Computed properties of Cd6Ga2N (Fm-3m)

This crystal was derived from Mg6Ga2N (Fm-3m; itself a constructed crystal) by replacing Mg by Cd.

How was it computed?
VASP relaxed the cell in r2SCAN, with PBE PAW potentials (N, Ga_d, Cd), a 520 eV cutoff, Gaussian smearing of 0.1 eV. A copy was also relaxed with PBEsol (VASP), the machine-learned potential PET-OMAD-S and r2SCAN-L (VASP).

Computing times, on virtual CPUs of a shared Intel Xeon server
Method | k-points | One run
r2SCAN (VASP) | 6×6×6 | 3 min on 4 CPUs
PBEsol (VASP) | 6×6×6 | 1.8 min on 1 CPU
r2SCAN-L (VASP) | 6×6×6 | 8.4 min on 16 CPUs
PET-OMAD-S | n/a | under 1 s on 1 CPU
One run is the wall time to compute the 9-atom cell from scratch, at fixed geometry with those k-points, plus any analysis of its bands, orbitals and charges, which differs between methods.

A machine-learned potential finds that this structure, once disturbed, distorts and gains at least 7 meV per atom. r2SCAN-L is an orbital-free form of r2SCAN, which takes the density's Laplacian in place of the kinetic energy density. The density of states is a broadened average over interpolated bands, and can be 20% or more from the value at the Fermi level itself.

What does the calculation predict?
Formation energy (eV/atom): r2SCAN gives 0.249, PBEsol gives 0.235, PET-OMAD-S gives 0.214
Volume per atom (Å³): r2SCAN gives 19.81, PBEsol gives 19.28, PET-OMAD-S gives 19.17, r2SCAN-L gives 20.21
Bulk modulus (GPa): PBEsol gives 67, PET-OMAD-S gives 67
Density of states at E_F (states/eV per atom): r2SCAN gives 0.34, PBEsol gives 0.37, r2SCAN-L gives 0.37
Highest phonon at Γ (cm⁻¹): PBEsol gives 324, PET-OMAD-S gives 324

It has no band gap in r2SCAN.

What is known of its stability?
At 0 K, PBEsol finds it unstable, with imaginary vibration at the zone centre (down to 27i cm⁻¹). In r2SCAN it is unstable against its elements.

Where are the atoms?
The crystal is cubic (Fm-3m). Its primitive cell in fractional coordinates:
a, b, c = 6.318, 6.318, 6.318 Å; α, β, γ = 60°, 60°, 60°
N 0 0 0
Cd 0.7383 0.2617 0.2617
Cd 0.2617 0.7383 0.7383
Cd 0.2617 0.7383 0.2617
Cd 0.7383 0.2617 0.7383
Cd 0.2617 0.2617 0.7383
Cd 0.7383 0.7383 0.2617
Ga 0.25 0.25 0.25
Ga 0.75 0.75 0.75